Relaxed surfaces of Mg2RhZn3 (R-3m)

Miller indices refer to the conventional cell with roughly a = 5.1 Å, c = 12.9 Å. A slab's termination, or an adsorbate's site, needn't be the most stable one. Unless it was free, the lattice is the bulk crystal's, which may come from another functional.

A (11-23) slab with O2H added as an adsorbate (HMg32O2Rh16Zn48), relaxed in RPBE with the first 50 atoms held:
99
Lattice="10.526 0 0 -0.1966 17.1553 0 0 0 23.2142" pbc="T T F"
Zn 1.361 15.113 6
Zn 6.624 15.113 6
Zn 1.432 0.319 6.83
Zn 6.695 0.319 6.83
Mg 4.075 2.152 6.917
Mg 9.338 2.152 6.917
Mg 1.344 10.589 6.942
Mg 6.607 10.589 6.942
Zn 5.099 13.2 6.854
Zn 10.362 13.2 6.854
Zn 2.656 4.88 6.993
Zn 7.919 4.88 6.993
Zn 3.789 8.634 7.037
Zn 9.052 8.634 7.037
Mg 3.774 15.951 7.233
Mg 9.037 15.951 7.233
Rh 2.436 13.205 7.262
Rh 7.699 13.205 7.262
Rh 5.196 4.74 7.362
Rh 10.459 4.74 7.362
Mg 1.118 7.341 7.411
Mg 6.381 7.341 7.411
Zn 1.399 2.728 7.979
Zn 6.662 2.728 7.979
Zn 3.911 11.197 8.024
Zn 9.174 11.197 8.024
Mg 1.309 15.132 9.011
Mg 6.572 15.132 9.011
Zn 0.149 0.706 9.079
Zn 5.412 0.706 9.079
Rh 2.771 0.791 9.142
Rh 8.035 0.791 9.142
Mg 3.987 6.557 9.127
Mg 9.25 6.557 9.127
Rh -0.007 9.301 9.241
Rh 5.256 9.301 9.241
Zn 3.965 13.56 9.247
Zn 9.228 13.56 9.247
Zn 2.618 9.308 9.261
Zn 7.881 9.308 9.261
Zn 1.371 4.989 9.391
Zn 6.634 4.989 9.391
Mg 1.227 12.096 9.548
Mg 6.49 12.096 9.548
Mg 3.946 3.553 9.573
Mg 9.209 3.553 9.573
Zn 3.909 15.952 10.258
Zn 9.172 15.952 10.258
Zn 1.354 7.363 10.456
Zn 6.617 7.363 10.456
Mg 1.511 2.616 11.127
Mg 6.775 2.607 11.138
Mg 9.288 11.21 11.15
Zn 4.08 1.152 11.332
Zn 9.34 1.177 11.319
Mg 4.046 11.293 11.308
Zn 1.267 9.74 11.449
Zn 7.935 14.002 11.413
Zn 6.497 9.733 11.524
Rh 0.062 14.045 11.53
Zn 2.671 14.004 11.47
Rh 5.275 14.019 11.481
Rh 2.687 5.377 11.558
Rh 7.95 5.367 11.567
Zn 0.041 5.463 11.632
Zn 5.312 5.47 11.633
Mg 1.254 16.779 11.557
Mg 6.501 16.751 11.597
Mg 3.941 8.187 11.679
Mg 9.2 8.17 11.704
Zn 1.388 12.065 12.634
Zn 6.639 12.109 12.609
Zn 4.067 3.441 12.693
Zn 9.319 3.435 12.731
Rh 0.269 1.425 13.335
Mg 9.378 16.004 13.285
Rh 5.507 1.437 13.357
Rh 2.757 9.996 13.43
Rh 8.112 10.113 13.434
Mg 1.491 7.353 13.484
Mg 6.742 7.375 13.49
Mg 4.175 15.985 13.472
Zn 6.812 14.662 13.607
Zn 2.791 1.342 13.716
Zn 8.053 1.295 13.718
Zn 1.311 14.658 13.713
Mg 1.373 4.026 13.795
Mg 6.641 4.023 13.796
Mg 9.192 12.719 13.762
Zn 4.025 5.778 13.891
Zn 9.289 5.831 13.887
Zn 0.158 10.129 13.892
Zn 5.46 10.197 14.067
Mg 3.985 12.973 14.101
O 3.073 14.68 14.446
Zn 3.952 8.137 14.649
Zn 9.161 8.192 14.703
O 4.938 11.777 15.337
H 4.563 11.464 16.175

A (11-23) slab with O2H added as an adsorbate (HMg32O2Rh16Zn48), relaxed in RPBE with the first 50 atoms held:
99
Lattice="10.526 0 0 -0.1966 17.1553 0 0 0 23.2142" pbc="T T F"
Zn 1.361 15.113 6
Zn 6.624 15.113 6
Zn 1.432 0.319 6.83
Zn 6.695 0.319 6.83
Mg 4.075 2.152 6.917
Mg 9.338 2.152 6.917
Mg 1.344 10.589 6.942
Mg 6.607 10.589 6.942
Zn 5.099 13.2 6.854
Zn 10.362 13.2 6.854
Zn 2.656 4.88 6.993
Zn 7.919 4.88 6.993
Zn 3.789 8.634 7.037
Zn 9.052 8.634 7.037
Mg 3.774 15.951 7.233
Mg 9.037 15.951 7.233
Rh 2.436 13.205 7.262
Rh 7.699 13.205 7.262
Rh 5.196 4.74 7.362
Rh 10.459 4.74 7.362
Mg 1.118 7.341 7.411
Mg 6.381 7.341 7.411
Zn 1.399 2.728 7.979
Zn 6.662 2.728 7.979
Zn 3.911 11.197 8.024
Zn 9.174 11.197 8.024
Mg 1.309 15.132 9.011
Mg 6.572 15.132 9.011
Zn 0.149 0.706 9.079
Zn 5.412 0.706 9.079
Rh 2.771 0.791 9.142
Rh 8.035 0.791 9.142
Mg 3.987 6.557 9.127
Mg 9.25 6.557 9.127
Rh -0.007 9.301 9.241
Rh 5.256 9.301 9.241
Zn 3.965 13.56 9.247
Zn 9.228 13.56 9.247
Zn 2.618 9.308 9.261
Zn 7.881 9.308 9.261
Zn 1.371 4.989 9.391
Zn 6.634 4.989 9.391
Mg 1.227 12.096 9.548
Mg 6.49 12.096 9.548
Mg 3.946 3.553 9.573
Mg 9.209 3.553 9.573
Zn 3.909 15.952 10.258
Zn 9.172 15.952 10.258
Zn 1.354 7.363 10.456
Zn 6.617 7.363 10.456
Mg 1.514 2.597 11.133
Mg 6.784 2.611 11.131
Mg 9.332 11.231 11.157
Zn 4.097 1.157 11.327
Zn 9.357 1.171 11.318
Mg 4.063 11.306 11.348
Rh 5.338 13.978 11.338
Zn 1.287 9.782 11.447
Rh 0.034 13.977 11.423
Zn 6.511 9.713 11.521
Zn 7.927 14.093 11.54
Rh 2.69 5.384 11.565
Rh 7.954 5.372 11.569
Zn 0.047 5.458 11.63
Zn 5.31 5.473 11.632
Zn 2.73 14.027 11.559
Mg 1.298 16.742 11.609
Mg 6.53 16.756 11.588
Mg 3.946 8.187 11.684
Mg 9.217 8.18 11.693
Zn 6.694 12.087 12.552
Zn 4.051 3.441 12.686
Zn 9.324 3.433 12.725
Zn 1.509 12.124 12.77
Rh 0.264 1.423 13.346
Rh 5.536 1.477 13.335
Mg 9.379 15.986 13.299
Rh 2.771 9.955 13.435
Rh 8.148 10.106 13.417
Mg 1.5 7.344 13.478
Mg 6.765 7.366 13.482
Mg 4.169 16.049 13.532
Zn 1.332 14.629 13.642
Zn 2.796 1.331 13.719
Zn 8.071 1.293 13.721
Mg 1.376 4.015 13.793
Mg 6.649 4.037 13.793
Mg 9.244 12.724 13.753
Zn 6.792 14.616 13.817
Zn 4.04 5.75 13.911
Zn 9.308 5.835 13.883
Zn 0.184 10.126 13.879
Zn 5.47 10.142 14.008
Mg 4.121 12.97 14.294
O 5.037 14.675 14.58
Zn 3.943 8.104 14.678
Zn 9.175 8.195 14.709
O 4.995 11.57 15.392
H 5.763 11.829 15.924

A (11-23) slab with O2H added as an adsorbate (HMg32O2Rh16Zn48), relaxed in RPBE with the first 50 atoms held:
99
Lattice="10.526 0 0 -0.1966 17.1553 0 0 0 23.2142" pbc="T T F"
Zn 1.361 15.113 6
Zn 6.624 15.113 6
Zn 1.432 0.319 6.83
Zn 6.695 0.319 6.83
Mg 4.075 2.152 6.917
Mg 9.338 2.152 6.917
Mg 1.344 10.589 6.942
Mg 6.607 10.589 6.942
Zn 5.099 13.2 6.854
Zn 10.362 13.2 6.854
Zn 2.656 4.88 6.993
Zn 7.919 4.88 6.993
Zn 3.789 8.634 7.037
Zn 9.052 8.634 7.037
Mg 3.774 15.951 7.233
Mg 9.037 15.951 7.233
Rh 2.436 13.205 7.262
Rh 7.699 13.205 7.262
Rh 5.196 4.74 7.362
Rh 10.459 4.74 7.362
Mg 1.118 7.341 7.411
Mg 6.381 7.341 7.411
Zn 1.399 2.728 7.979
Zn 6.662 2.728 7.979
Zn 3.911 11.197 8.024
Zn 9.174 11.197 8.024
Mg 1.309 15.132 9.011
Mg 6.572 15.132 9.011
Zn 0.149 0.706 9.079
Zn 5.412 0.706 9.079
Rh 2.771 0.791 9.142
Rh 8.035 0.791 9.142
Mg 3.987 6.557 9.127
Mg 9.25 6.557 9.127
Rh -0.007 9.301 9.241
Rh 5.256 9.301 9.241
Zn 3.965 13.56 9.247
Zn 9.228 13.56 9.247
Zn 2.618 9.308 9.261
Zn 7.881 9.308 9.261
Zn 1.371 4.989 9.391
Zn 6.634 4.989 9.391
Mg 1.227 12.096 9.548
Mg 6.49 12.096 9.548
Mg 3.946 3.553 9.573
Mg 9.209 3.553 9.573
Zn 3.909 15.952 10.258
Zn 9.172 15.952 10.258
Zn 1.354 7.363 10.456
Zn 6.617 7.363 10.456
Mg 6.789 2.603 11.133
Mg 1.502 2.626 11.203
Mg 4.037 11.225 11.17
Mg 9.3 11.215 11.168
Zn 4.058 1.178 11.326
Zn 9.368 1.17 11.313
Zn 1.301 9.758 11.469
Zn 6.564 9.75 11.47
Rh 0.004 14.022 11.484
Zn 2.641 14.014 11.457
Rh 5.264 14.023 11.48
Zn 7.902 14.009 11.453
Rh 2.689 5.366 11.595
Rh 7.971 5.373 11.554
Zn 5.328 5.471 11.626
Mg 1.259 16.768 11.607
Mg 6.524 16.754 11.579
Zn 0.069 5.445 11.664
Mg 3.96 8.189 11.704
Mg 9.22 8.171 11.706
Zn 4.099 3.446 12.672
Zn 9.355 3.424 12.728
Zn 1.349 12.12 12.697
Zn 6.613 12.113 12.68
Rh 5.528 1.429 13.329
Mg 9.385 15.931 13.307
Mg 4.143 15.981 13.325
Rh 0.159 1.303 13.395
Mg 1.5 7.394 13.478
Mg 6.759 7.361 13.486
Rh 2.835 10.117 13.454
Rh 8.091 10.107 13.455
Zn 8.031 1.261 13.731
Zn 1.482 14.668 13.695
Zn 6.728 14.657 13.69
Zn 2.845 1.292 13.763
Mg 6.665 4.024 13.793
Mg 3.913 12.73 13.78
Mg 9.173 12.707 13.78
Mg 1.453 4.134 13.944
Zn 9.295 5.819 13.892
Zn 4.076 5.864 13.872
Zn 0.169 10.115 13.865
Zn 5.436 10.121 13.868
Zn 3.908 8.214 14.721
Zn 9.173 8.192 14.702
O 2.128 2.707 15.259
O 0.77 2.126 15.649
H 1.061 1.47 16.313
